Relaxed structures from a DFT study of SiMe3Cl adsorbed on bare TiN(111), ending in Ti

They can include metastable forms and reference structures, such as a clean host or a free molecule. Learned potentials proposed many of the starting structures, and made any amorphous part.

A slab (C3ClH9N36O12SiTi48, net moment 7.3 μB), relaxed in r2SCAN+rVV10 with the first 48 atoms held:
110
Lattice="10.3475 0 0 -5.1737 8.9612 0 0 0 29" pbc="T T F"
O 1.725 0 5
O 6.898 0 5
O -0.862 1.494 5
O 4.311 1.494 5
O 1.725 2.987 5
O 6.898 2.987 5
O -0.862 4.481 5
O 4.311 4.481 5
O -3.449 5.974 5
O 1.725 5.974 5
O -0.862 7.468 5
O 4.311 7.468 5
Ti 3.449 0 5.95
Ti 8.623 0 5.95
Ti 0.862 1.494 5.95
Ti 6.036 1.494 5.95
Ti -1.725 2.987 5.95
Ti 3.449 2.987 5.95
Ti 0.862 4.481 5.95
Ti 6.036 4.481 5.95
Ti -1.725 5.974 5.95
Ti 3.449 5.974 5.95
Ti -4.311 7.468 5.95
Ti 0.862 7.468 5.95
N 0 0 7.17
N 5.174 0 7.17
N 2.587 1.494 7.17
N 7.761 1.494 7.17
N 0 2.987 7.17
N 5.174 2.987 7.17
N -2.587 4.481 7.17
N 2.587 4.481 7.17
N 0 5.974 7.17
N 5.174 5.974 7.17
N -2.587 7.468 7.17
N 2.587 7.468 7.17
Ti 1.725 0 8.389
Ti 6.898 0 8.389
Ti -0.862 1.494 8.389
Ti 4.311 1.494 8.389
Ti 1.725 2.987 8.389
Ti 6.898 2.987 8.389
Ti -0.862 4.481 8.389
Ti 4.311 4.481 8.389
Ti -3.449 5.974 8.389
Ti 1.725 5.974 8.389
Ti -0.862 7.468 8.389
Ti 4.311 7.468 8.389
N 3.451 0.003 9.627
N 8.624 0.003 9.63
N 0.864 1.497 9.631
N 6.039 1.498 9.63
N -1.723 2.99 9.626
N 3.451 2.988 9.63
N 0.862 4.483 9.63
N 6.036 4.484 9.629
N -1.722 5.979 9.63
N 3.45 5.976 9.626
N -4.31 7.471 9.63
N 0.865 7.469 9.629
Ti 0 0 10.844
Ti 5.175 -0.001 10.86
Ti 2.584 1.491 10.874
Ti 7.766 1.495 10.871
Ti -0.001 2.983 10.874
Ti 5.175 2.987 10.872
Ti 2.586 4.479 10.861
Ti 7.759 4.481 10.86
Ti 0 5.975 10.872
Ti 5.172 5.981 10.872
Ti -2.588 7.474 10.872
Ti 2.594 7.469 10.872
N 1.725 0.005 12.101
N 6.889 0.005 12.077
N -0.858 1.497 12.101
N 4.317 1.499 12.084
N 1.732 3 12.079
N 6.899 2.994 12.084
N -0.861 4.488 12.084
N 4.312 4.481 12.084
N -3.441 5.968 12.077
N 1.725 5.975 12.084
N -0.856 7.472 12.084
N 4.315 7.474 12.101
Ti 3.479 0.008 13.211
Ti 8.608 0.009 13.192
Ti 0.878 1.522 13.199
Ti 6.049 1.501 13.213
Ti -1.733 3.017 13.211
Ti 3.451 2.991 13.216
Ti 0.865 4.484 13.216
Ti 6.04 4.498 13.213
Ti -1.724 5.989 13.213
Ti 3.442 5.962 13.209
Ti -4.297 7.459 13.193
Ti 0.875 7.48 13.213
Cl 5.166 8.949 15.024
H 4.625 6.307 16.884
H 3.098 7.201 16.872
H 8.278 1.292 17.19
H -3.068 7.807 17.23
Si 4.999 8.703 17.238
H 2.117 0.604 17.423
H -0.545 2.164 17.397
C 4.07 7.118 17.365
C 9.247 1.271 17.693
C -3.567 8.647 17.72
H 3.905 6.851 18.412
H 9.076 1.314 18.772
H -3.463 8.527 18.801

A slab (C3ClH9N36O12SiTi48, net moment 7.3 μB), relaxed in r2SCAN+rVV10 with the first 48 atoms held:
110
Lattice="10.3475 0 0 -5.1737 8.9612 0 0 0 29" pbc="T T F"
O 1.725 0 5
O 6.898 0 5
O -0.862 1.494 5
O 4.311 1.494 5
O 1.725 2.987 5
O 6.898 2.987 5
O -0.862 4.481 5
O 4.311 4.481 5
O -3.449 5.974 5
O 1.725 5.974 5
O -0.862 7.468 5
O 4.311 7.468 5
Ti 3.449 0 5.95
Ti 8.623 0 5.95
Ti 0.862 1.494 5.95
Ti 6.036 1.494 5.95
Ti -1.725 2.987 5.95
Ti 3.449 2.987 5.95
Ti 0.862 4.481 5.95
Ti 6.036 4.481 5.95
Ti -1.725 5.974 5.95
Ti 3.449 5.974 5.95
Ti -4.311 7.468 5.95
Ti 0.862 7.468 5.95
N 0 0 7.17
N 5.174 0 7.17
N 2.587 1.494 7.17
N 7.761 1.494 7.17
N 0 2.987 7.17
N 5.174 2.987 7.17
N -2.587 4.481 7.17
N 2.587 4.481 7.17
N 0 5.974 7.17
N 5.174 5.974 7.17
N -2.587 7.468 7.17
N 2.587 7.468 7.17
Ti 1.725 0 8.389
Ti 6.898 0 8.389
Ti -0.862 1.494 8.389
Ti 4.311 1.494 8.389
Ti 1.725 2.987 8.389
Ti 6.898 2.987 8.389
Ti -0.862 4.481 8.389
Ti 4.311 4.481 8.389
Ti -3.449 5.974 8.389
Ti 1.725 5.974 8.389
Ti -0.862 7.468 8.389
Ti 4.311 7.468 8.389
N 3.452 0.001 9.63
N 8.625 0.003 9.627
N 0.862 1.496 9.63
N 6.036 1.497 9.629
N -1.721 2.992 9.63
N 3.45 2.99 9.627
N 0.865 4.482 9.63
N 6.038 4.484 9.63
N -1.722 5.977 9.626
N 3.45 5.977 9.631
N -4.309 7.471 9.631
N 0.866 7.472 9.63
Ti 5.173 5.975 10.844
Ti 5.175 0 10.872
Ti 2.587 1.492 10.861
Ti 7.76 1.494 10.86
Ti 0 2.988 10.872
Ti 5.172 2.994 10.872
Ti -2.588 4.486 10.87
Ti 2.594 4.482 10.873
Ti 0.002 5.973 10.86
Ti -2.59 7.465 10.874
Ti 2.593 7.469 10.873
Ti 5.173 8.957 10.875
N 1.733 0.013 12.078
N 6.899 0.007 12.084
N -0.861 1.501 12.084
N 4.313 1.494 12.084
N 1.725 2.988 12.085
N 6.908 2.98 12.075
N -0.856 4.484 12.083
N 4.314 4.487 12.101
N -3.448 5.979 12.102
N 1.717 5.979 12.079
N -0.856 7.473 12.083
N 4.315 7.47 12.101
Ti 3.452 0.003 13.215
Ti 8.616 0.029 13.211
Ti 0.865 1.497 13.215
Ti 6.041 1.512 13.212
Ti -1.724 3.002 13.212
Ti 3.443 2.975 13.209
Ti 0.875 4.492 13.215
Ti 6.05 4.471 13.189
Ti -1.694 5.981 13.209
Ti 3.434 5.982 13.198
Ti -4.295 7.496 13.198
Ti 0.874 7.475 13.214
Cl 5.189 5.965 15.03
H 4.986 3.23 16.84
H -2.699 4.744 16.846
H 3.465 4.1 17.087
H -2.671 6.497 17.081
Si 5.391 5.614 17.229
C 4.5 4.013 17.427
C -3.124 5.565 17.428
H 3.5 7.142 17.562
H 5.037 8.02 17.56
C 4.539 7.109 17.899
H 4.494 3.705 18.477
H -2.857 5.422 18.479
H 4.545 7.099 18.992

A slab (C3ClH9N36O12SiTi48, net moment 7.6 μB), relaxed in r2SCAN+rVV10 with the first 48 atoms held:
110
Lattice="10.3475 0 0 -5.1737 8.9612 0 0 0 29" pbc="T T F"
O 1.725 0 5
O 6.898 0 5
O -0.862 1.494 5
O 4.311 1.494 5
O 1.725 2.987 5
O 6.898 2.987 5
O -0.862 4.481 5
O 4.311 4.481 5
O -3.449 5.974 5
O 1.725 5.974 5
O -0.862 7.468 5
O 4.311 7.468 5
Ti 3.449 0 5.95
Ti 8.623 0 5.95
Ti 0.862 1.494 5.95
Ti 6.036 1.494 5.95
Ti -1.725 2.987 5.95
Ti 3.449 2.987 5.95
Ti 0.862 4.481 5.95
Ti 6.036 4.481 5.95
Ti -1.725 5.974 5.95
Ti 3.449 5.974 5.95
Ti -4.311 7.468 5.95
Ti 0.862 7.468 5.95
N 0 0 7.17
N 5.174 0 7.17
N 2.587 1.494 7.17
N 7.761 1.494 7.17
N 0 2.987 7.17
N 5.174 2.987 7.17
N -2.587 4.481 7.17
N 2.587 4.481 7.17
N 0 5.974 7.17
N 5.174 5.974 7.17
N -2.587 7.468 7.17
N 2.587 7.468 7.17
Ti 1.725 0 8.389
Ti 6.898 0 8.389
Ti -0.862 1.494 8.389
Ti 4.311 1.494 8.389
Ti 1.725 2.987 8.389
Ti 6.898 2.987 8.389
Ti -0.862 4.481 8.389
Ti 4.311 4.481 8.389
Ti -3.449 5.974 8.389
Ti 1.725 5.974 8.389
Ti -0.862 7.468 8.389
Ti 4.311 7.468 8.389
N 3.45 0.003 9.631
N 8.623 0.003 9.632
N 0.865 1.495 9.63
N 6.038 1.496 9.629
N -1.723 2.991 9.629
N 3.451 2.991 9.632
N 0.864 4.484 9.629
N 6.038 4.484 9.629
N -1.722 5.977 9.632
N 3.451 5.978 9.629
N -4.309 7.471 9.631
N 0.864 7.471 9.63
Ti 0.002 0 10.863
Ti 5.176 0.002 10.87
Ti 2.587 1.493 10.865
Ti 7.762 1.496 10.866
Ti 0 2.989 10.867
Ti 5.177 2.987 10.867
Ti 2.584 4.481 10.867
Ti 7.758 4.481 10.868
Ti 0.001 5.976 10.867
Ti 5.174 5.974 10.87
Ti -2.587 7.471 10.865
Ti 2.588 7.465 10.867
N 1.728 0.003 12.101
N 6.9 0.006 12.083
N -0.861 1.494 12.083
N 4.312 1.503 12.08
N 1.732 2.991 12.081
N 6.903 2.991 12.094
N -0.859 4.486 12.081
N 4.314 4.486 12.083
N -3.443 5.98 12.085
N 1.726 5.979 12.094
N -0.863 7.469 12.085
N 4.311 7.476 12.081
Ti 3.479 0.016 13.219
Ti 8.618 0.009 13.203
Ti 0.862 1.518 13.209
Ti 6.034 1.5 13.214
Ti -1.707 2.995 13.21
Ti 3.461 3.005 13.203
Ti 0.866 4.478 13.212
Ti 6.042 4.496 13.216
Ti -1.713 5.975 13.207
Ti 3.459 5.988 13.214
Ti 0.861 7.484 13.214
Ti 6.024 7.457 13.216
Cl -3.423 8.934 15.122
H -0.852 1.544 16.627
H 1.822 3.027 16.598
H 3.325 2.164 16.955
H 4.263 8.777 17.001
Si 1.376 0.69 17.198
C 9.886 0.769 17.291
C 2.284 2.292 17.261
H -3.51 7.322 17.932
H -1.961 8.18 17.911
C -3.022 8.272 18.154
H 9.575 0.998 18.316
H 2.272 2.685 18.282
H -3.111 8.461 19.228

A slab (C3ClH9N36O12SiTi48, net moment 7.6 μB), relaxed in r2SCAN+rVV10 with the first 48 atoms held:
110
Lattice="10.3475 0 0 -5.1737 8.9612 0 0 0 29" pbc="T T F"
O 1.725 0 5
O 6.898 0 5
O -0.862 1.494 5
O 4.311 1.494 5
O 1.725 2.987 5
O 6.898 2.987 5
O -0.862 4.481 5
O 4.311 4.481 5
O -3.449 5.974 5
O 1.725 5.974 5
O -0.862 7.468 5
O 4.311 7.468 5
Ti 3.449 0 5.95
Ti 8.623 0 5.95
Ti 0.862 1.494 5.95
Ti 6.036 1.494 5.95
Ti -1.725 2.987 5.95
Ti 3.449 2.987 5.95
Ti 0.862 4.481 5.95
Ti 6.036 4.481 5.95
Ti -1.725 5.974 5.95
Ti 3.449 5.974 5.95
Ti -4.311 7.468 5.95
Ti 0.862 7.468 5.95
N 0 0 7.17
N 5.174 0 7.17
N 2.587 1.494 7.17
N 7.761 1.494 7.17
N 0 2.987 7.17
N 5.174 2.987 7.17
N -2.587 4.481 7.17
N 2.587 4.481 7.17
N 0 5.974 7.17
N 5.174 5.974 7.17
N -2.587 7.468 7.17
N 2.587 7.468 7.17
Ti 1.725 0 8.389
Ti 6.898 0 8.389
Ti -0.862 1.494 8.389
Ti 4.311 1.494 8.389
Ti 1.725 2.987 8.389
Ti 6.898 2.987 8.389
Ti -0.862 4.481 8.389
Ti 4.311 4.481 8.389
Ti -3.449 5.974 8.389
Ti 1.725 5.974 8.389
Ti -0.862 7.468 8.389
Ti 4.311 7.468 8.389
N 3.45 0.003 9.632
N 8.623 0.003 9.631
N 0.865 1.495 9.63
N 6.038 1.496 9.629
N -1.723 2.991 9.629
N 3.451 2.991 9.632
N 0.864 4.484 9.629
N 6.038 4.484 9.629
N -1.722 5.977 9.632
N 3.45 5.977 9.629
N -4.309 7.471 9.631
N 0.864 7.472 9.63
Ti 0.002 0 10.863
Ti 5.175 0.002 10.87
Ti 2.587 1.493 10.865
Ti 7.762 1.496 10.866
Ti 0 2.989 10.866
Ti 5.177 2.987 10.867
Ti 2.584 4.481 10.867
Ti 7.758 4.481 10.868
Ti 0.001 5.976 10.867
Ti 5.174 5.974 10.869
Ti -2.587 7.471 10.865
Ti 2.588 7.466 10.867
N 1.729 0.003 12.101
N 6.9 0.006 12.083
N -0.861 1.494 12.082
N 4.312 1.502 12.081
N 1.732 2.991 12.082
N 6.902 2.991 12.094
N -0.86 4.486 12.081
N 4.313 4.485 12.083
N -3.442 5.979 12.085
N 1.726 5.979 12.094
N -0.863 7.47 12.086
N 4.311 7.476 12.081
Ti 3.478 0.016 13.221
Ti 8.617 0.009 13.202
Ti 0.862 1.517 13.209
Ti 6.034 1.5 13.214
Ti -1.707 2.995 13.21
Ti 3.461 3.004 13.204
Ti 0.866 4.478 13.212
Ti 6.041 4.497 13.216
Ti -1.713 5.976 13.207
Ti 3.459 5.988 13.213
Ti 0.861 7.484 13.214
Ti 6.024 7.457 13.215
Cl -3.451 8.919 15.126
H 9.259 1.303 16.52
H 1.465 2.964 16.68
H 4.14 8.519 16.812
H 3.006 2.21 17.109
C 9.67 0.528 17.171
Si 1.163 0.586 17.19
C 1.942 2.248 17.353
H -3.601 7.222 17.873
H -2.123 8.189 17.996
H 9.284 0.682 18.184
C -3.202 8.197 18.161
H 1.838 2.609 18.381
H -3.385 8.339 19.229

A slab (C3ClH9N36O12SiTi48, net moment 0.6 μB), relaxed in r2SCAN+rVV10 with the first 48 atoms held:
110
Lattice="10.3475 0 0 -5.1737 8.9612 0 0 0 29" pbc="T T F"
O 1.725 0 5
O 6.898 0 5
O -0.862 1.494 5
O 4.311 1.494 5
O 1.725 2.987 5
O 6.898 2.987 5
O -0.862 4.481 5
O 4.311 4.481 5
O -3.449 5.974 5
O 1.725 5.974 5
O -0.862 7.468 5
O 4.311 7.468 5
Ti 3.449 0 5.95
Ti 8.623 0 5.95
Ti 0.862 1.494 5.95
Ti 6.036 1.494 5.95
Ti -1.725 2.987 5.95
Ti 3.449 2.987 5.95
Ti 0.862 4.481 5.95
Ti 6.036 4.481 5.95
Ti -1.725 5.974 5.95
Ti 3.449 5.974 5.95
Ti -4.311 7.468 5.95
Ti 0.862 7.468 5.95
N 0 0 7.17
N 5.174 0 7.17
N 2.587 1.494 7.17
N 7.761 1.494 7.17
N 0 2.987 7.17
N 5.174 2.987 7.17
N -2.587 4.481 7.17
N 2.587 4.481 7.17
N 0 5.974 7.17
N 5.174 5.974 7.17
N -2.587 7.468 7.17
N 2.587 7.468 7.17
Ti 1.725 0 8.389
Ti 6.898 0 8.389
Ti -0.862 1.494 8.389
Ti 4.311 1.494 8.389
Ti 1.725 2.987 8.389
Ti 6.898 2.987 8.389
Ti -0.862 4.481 8.389
Ti 4.311 4.481 8.389
Ti -3.449 5.974 8.389
Ti 1.725 5.974 8.389
Ti -0.862 7.468 8.389
Ti 4.311 7.468 8.389
N 3.446 0.004 9.632
N 8.627 -0.001 9.625
N 0.865 1.495 9.627
N 6.038 1.496 9.623
N -1.721 2.987 9.629
N 3.449 2.993 9.623
N 0.862 4.486 9.632
N 6.042 4.487 9.629
N -1.728 5.975 9.633
N 3.45 5.981 9.625
N -4.311 7.471 9.629
N 0.863 7.466 9.63
Ti 2.587 4.498 10.85
Ti 0.012 0.005 10.871
Ti 5.179 0.016 10.857
Ti 2.592 1.506 10.868
Ti 7.754 1.482 10.861
Ti 0.002 2.996 10.871
Ti 5.178 2.982 10.855
Ti -2.574 4.484 10.875
Ti -0.018 5.964 10.875
Ti 5.17 5.977 10.86
Ti -2.592 7.462 10.866
Ti 2.584 7.465 10.86
N 1.742 0.004 12.095
N 6.893 0.005 12.067
N -0.86 1.515 12.071
N 4.326 1.48 12.077
N 1.72 2.997 12.069
N 6.922 2.979 12.082
N -0.87 4.476 12.105
N 4.293 4.472 12.059
N -3.439 5.984 12.073
N 1.72 5.97 12.088
N -0.869 7.493 12.064
N 4.304 7.483 12.084
Ti 3.469 0.002 13.213
Ti 8.64 0.024 13.214
Ti 0.833 1.432 13.243
Ti 6.043 1.539 13.185
Ti -1.713 2.998 13.213
Ti 3.445 2.977 13.181
Ti 0.905 4.45 13.186
Ti 5.997 4.491 13.197
Ti 0.915 7.496 13.183
Ti -1.716 6.011 13.26
Ti 3.514 5.974 13.263
Ti 5.989 7.459 13.252
H 5.163 2.965 14.168
H 2.583 4.458 14.18
H 2.593 7.471 14.184
C 5.188 5.923 14.631
C -0.029 0.26 14.666
Cl -0.656 7.584 15.042
H 0.584 1.052 15.188
Si 6.94 5.869 15.181
H 4.453 5.925 15.454
H 4.689 8.672 15.494
C -3.143 5.953 17.035
H -2.099 5.772 17.288
H -3.425 6.94 17.406
H 6.587 5.204 17.535

A slab (C3ClH9N36O12SiTi48, net moment 5.2 μB), relaxed in rev-vdW-DF2 with the first 48 atoms held:
110
Lattice="10.362 0 0 -5.181 8.9737 0 0 0 29.0406" pbc="T T F"
O 1.727 0 5.007
O 6.908 0 5.007
O -0.863 1.496 5.007
O 4.317 1.496 5.007
O 1.727 2.991 5.007
O 6.908 2.991 5.007
O -0.863 4.487 5.007
O 4.317 4.487 5.007
O -3.454 5.982 5.007
O 1.727 5.982 5.007
O -0.863 7.479 5.007
O 4.317 7.479 5.007
Ti 3.454 0 5.958
Ti 8.635 0 5.958
Ti 0.863 1.496 5.958
Ti 6.045 1.496 5.958
Ti -1.727 2.991 5.958
Ti 3.454 2.991 5.958
Ti 0.863 4.487 5.958
Ti 6.045 4.487 5.958
Ti -1.727 5.982 5.958
Ti 3.454 5.982 5.958
Ti -4.317 7.479 5.958
Ti 0.863 7.479 5.958
N 0 0 7.18
N 5.181 0 7.18
N 2.591 1.496 7.18
N 7.772 1.496 7.18
N 0 2.991 7.18
N 5.181 2.991 7.18
N -2.591 4.487 7.18
N 2.591 4.487 7.18
N 0 5.982 7.18
N 5.181 5.982 7.18
N -2.591 7.479 7.18
N 2.591 7.479 7.18
Ti 1.727 0 8.401
Ti 6.908 0 8.401
Ti -0.863 1.496 8.401
Ti 4.317 1.496 8.401
Ti 1.727 2.991 8.401
Ti 6.908 2.991 8.401
Ti -0.863 4.487 8.401
Ti 4.317 4.487 8.401
Ti -3.454 5.982 8.401
Ti 1.727 5.982 8.401
Ti -0.863 7.479 8.401
Ti 4.317 7.479 8.401
N 3.455 0.003 9.638
N 8.636 0.003 9.641
N 0.866 1.499 9.642
N 6.046 1.5 9.641
N -1.725 2.994 9.638
N 3.456 2.993 9.641
N 0.864 4.49 9.641
N 6.045 4.489 9.641
N -1.725 5.987 9.641
N 3.455 5.985 9.638
N -4.315 7.48 9.641
N 0.865 7.48 9.641
Ti 0.001 0 10.856
Ti 5.18 0 10.874
Ti 2.589 1.494 10.885
Ti 7.775 1.498 10.882
Ti -0.001 2.99 10.884
Ti 5.182 2.992 10.884
Ti -2.59 4.487 10.874
Ti 2.591 4.488 10.876
Ti 0 5.984 10.884
Ti 5.18 5.987 10.883
Ti -2.591 7.482 10.883
Ti 2.595 7.479 10.882
N 1.729 0.004 12.122
N 6.896 0.004 12.103
N -0.861 1.501 12.122
N 4.322 1.501 12.11
N 1.735 3.006 12.104
N 6.908 2.998 12.109
N -0.862 4.494 12.109
N 4.319 4.488 12.11
N -3.445 5.976 12.106
N 1.727 5.984 12.109
N -0.859 7.482 12.11
N 4.321 7.482 12.121
Ti 3.482 0.007 13.217
Ti 8.624 0.007 13.2
Ti 0.876 1.519 13.207
Ti 6.055 1.506 13.219
Ti -1.736 3.021 13.216
Ti 3.457 2.994 13.222
Ti 0.863 4.492 13.222
Ti 6.045 4.499 13.221
Ti -1.724 5.995 13.22
Ti 3.446 5.971 13.216
Ti -4.307 7.472 13.205
Ti 0.875 7.486 13.219
Cl 10.353 0.006 15.034
H 8.125 1.508 16.95
H 2.941 7.394 16.874
H 4.467 6.492 17.067
H -0.713 2.396 17.2
Si 4.832 8.927 17.265
C 3.882 7.345 17.446
C 9.063 1.524 17.527
H -3.24 8.033 17.493
H 1.937 0.842 17.554
C -3.778 8.911 17.882
H 3.639 7.159 18.504
H 8.815 1.65 18.593
H -3.755 8.873 18.983

A slab (C3ClH9N36O12SiTi48, net moment 4.8 μB), relaxed in vdW-DF2 with the first 48 atoms held:
110
Lattice="10.6041 0 0 -5.3021 9.1834 0 0 0 29.7192" pbc="T T F"
O 1.768 0 5.124
O 7.069 0 5.124
O -0.883 1.531 5.124
O 4.418 1.531 5.124
O 1.768 3.061 5.124
O 7.069 3.061 5.124
O -0.883 4.592 5.124
O 4.418 4.592 5.124
O -3.535 6.122 5.124
O 1.768 6.122 5.124
O -0.883 7.653 5.124
O 4.418 7.653 5.124
Ti 3.534 0 6.098
Ti 8.837 0 6.098
Ti 0.883 1.531 6.098
Ti 6.186 1.531 6.098
Ti -1.768 3.061 6.098
Ti 3.534 3.061 6.098
Ti 0.883 4.592 6.098
Ti 6.186 4.592 6.098
Ti -1.768 6.122 6.098
Ti 3.534 6.122 6.098
Ti -4.418 7.653 6.098
Ti 0.883 7.653 6.098
N 0 0 7.348
N 5.302 0 7.348
N 2.651 1.531 7.348
N 7.953 1.531 7.348
N 0 3.061 7.348
N 5.302 3.061 7.348
N -2.651 4.592 7.348
N 2.651 4.592 7.348
N 0 6.122 7.348
N 5.302 6.122 7.348
N -2.651 7.653 7.348
N 2.651 7.653 7.348
Ti 1.768 0 8.597
Ti 7.069 0 8.597
Ti -0.883 1.531 8.597
Ti 4.418 1.531 8.597
Ti 1.768 3.061 8.597
Ti 7.069 3.061 8.597
Ti -0.883 4.592 8.597
Ti 4.418 4.592 8.597
Ti -3.535 6.122 8.597
Ti 1.768 6.122 8.597
Ti -0.883 7.653 8.597
Ti 4.418 7.653 8.597
N 3.538 0.002 9.86
N 8.839 0.003 9.865
N 0.884 1.532 9.867
N 6.189 1.535 9.862
N -1.767 3.065 9.86
N 3.536 3.061 9.862
N 0.883 4.593 9.862
N 6.185 4.594 9.862
N -1.766 6.127 9.862
N 3.535 6.123 9.86
N -4.418 7.657 9.865
N 0.886 7.654 9.862
Ti 0 0 11.116
Ti 5.306 -0.001 11.125
Ti 2.649 1.525 11.136
Ti 7.96 1.533 11.133
Ti -0.005 3.057 11.136
Ti 5.302 3.061 11.134
Ti -2.654 4.595 11.125
Ti 2.648 4.588 11.126
Ti 0 6.123 11.134
Ti 5.297 6.128 11.133
Ti -2.652 7.66 11.134
Ti 2.659 7.652 11.133
N 1.768 0.004 12.418
N 7.056 0.003 12.383
N -0.881 1.534 12.418
N 4.424 1.534 12.388
N 1.776 3.076 12.383
N 7.069 3.067 12.388
N -0.883 4.599 12.388
N 4.418 4.591 12.387
N -3.525 6.112 12.383
N 1.766 6.122 12.387
N -0.878 7.655 12.389
N 4.421 7.657 12.418
Ti 3.571 0.007 13.522
Ti 8.798 0.006 13.509
Ti 6.195 1.543 13.529
Ti 0.91 1.576 13.514
Ti -1.78 3.096 13.522
Ti 3.542 3.062 13.532
Ti 0.881 4.598 13.532
Ti 6.183 4.601 13.53
Ti -1.761 6.136 13.529
Ti 3.523 6.102 13.52
Ti -4.394 7.623 13.51
Ti 0.893 7.655 13.53
Cl 5.295 9.174 15.416
H 4.744 6.537 17.439
H 3.218 7.433 17.421
H 8.534 1.366 17.677
H -3.151 8.071 17.733
Si 5.143 8.971 17.702
H 2.16 0.651 17.886
H -0.537 2.235 17.851
C 4.201 7.368 17.896
C 9.514 1.345 18.161
C -3.656 8.922 18.197
H 4.056 7.144 18.958
H 9.365 1.391 19.244
H -3.564 8.827 19.284

A slab (C3ClH9N36O12SiTi48), relaxed in rev-vdW-DF2 with the first 48 atoms held:
110
Lattice="10.362 0 0 -5.181 8.9737 0 0 0 29.0406" pbc="T T F"
O 1.727 0 5.007
O 6.908 0 5.007
O -0.863 1.496 5.007
O 4.317 1.496 5.007
O 1.727 2.991 5.007
O 6.908 2.991 5.007
O -0.863 4.487 5.007
O 4.317 4.487 5.007
O -3.454 5.982 5.007
O 1.727 5.982 5.007
O -0.863 7.479 5.007
O 4.317 7.479 5.007
Ti 3.454 0 5.958
Ti 8.635 0 5.958
Ti 0.863 1.496 5.958
Ti 6.045 1.496 5.958
Ti -1.727 2.991 5.958
Ti 3.454 2.991 5.958
Ti 0.863 4.487 5.958
Ti 6.045 4.487 5.958
Ti -1.727 5.982 5.958
Ti 3.454 5.982 5.958
Ti -4.317 7.479 5.958
Ti 0.863 7.479 5.958
N 0 0 7.18
N 5.181 0 7.18
N 2.591 1.496 7.18
N 7.772 1.496 7.18
N 0 2.991 7.18
N 5.181 2.991 7.18
N -2.591 4.487 7.18
N 2.591 4.487 7.18
N 0 5.982 7.18
N 5.181 5.982 7.18
N -2.591 7.479 7.18
N 2.591 7.479 7.18
Ti 1.727 0 8.401
Ti 6.908 0 8.401
Ti -0.863 1.496 8.401
Ti 4.317 1.496 8.401
Ti 1.727 2.991 8.401
Ti 6.908 2.991 8.401
Ti -0.863 4.487 8.401
Ti 4.317 4.487 8.401
Ti -3.454 5.982 8.401
Ti 1.727 5.982 8.401
Ti -0.863 7.479 8.401
Ti 4.317 7.479 8.401
N 3.451 0.004 9.646
N 8.639 0 9.639
N 0.866 1.499 9.642
N 6.048 1.497 9.637
N -1.724 2.99 9.643
N 3.454 2.997 9.637
N 0.863 4.492 9.644
N 6.051 4.493 9.643
N -1.731 5.983 9.647
N 3.455 5.989 9.639
N -4.318 7.481 9.642
N 0.863 7.476 9.643
Ti 0.012 0.005 10.882
Ti 5.186 0.016 10.87
Ti 2.596 1.51 10.882
Ti 7.765 1.482 10.874
Ti 0.001 3.003 10.887
Ti 5.186 2.984 10.869
Ti -2.578 4.488 10.889
Ti 2.589 4.502 10.862
Ti -0.016 5.971 10.889
Ti 5.179 5.984 10.874
Ti -2.596 7.472 10.88
Ti 2.587 7.475 10.872
N 1.744 0.001 12.113
N 6.902 0.007 12.094
N -0.862 1.517 12.09
N 4.33 1.481 12.106
N 1.72 2.998 12.098
N 6.932 2.984 12.106
N -0.871 4.483 12.136
N 4.299 4.479 12.078
N -3.443 5.993 12.095
N 1.722 5.977 12.111
N -0.87 7.502 12.082
N 4.309 7.491 12.099
Ti 8.659 0.013 13.223
Ti 6.044 1.544 13.199
Ti -1.718 3.001 13.226
Ti 3.454 2.992 13.195
Ti 0.912 4.459 13.201
Ti 6.001 4.501 13.213
Ti 0.917 7.505 13.195
Ti -1.712 8.968 13.221
Ti 0.828 1.425 13.251
Ti -1.72 6.017 13.265
Ti 3.519 5.983 13.278
Ti 5.992 7.468 13.265
H 5.171 2.973 14.201
H 2.586 4.463 14.214
H 2.597 7.483 14.21
C -0.035 0.267 14.694
C 5.196 5.934 14.657
Cl -0.657 7.598 15.056
H 0.594 1.069 15.203
Si 6.958 5.87 15.201
H 4.459 5.937 15.489
H 4.694 8.7 15.539
C -3.157 5.951 17.071
H -2.108 5.762 17.335
H -3.439 6.947 17.444
H 6.573 5.198 17.564
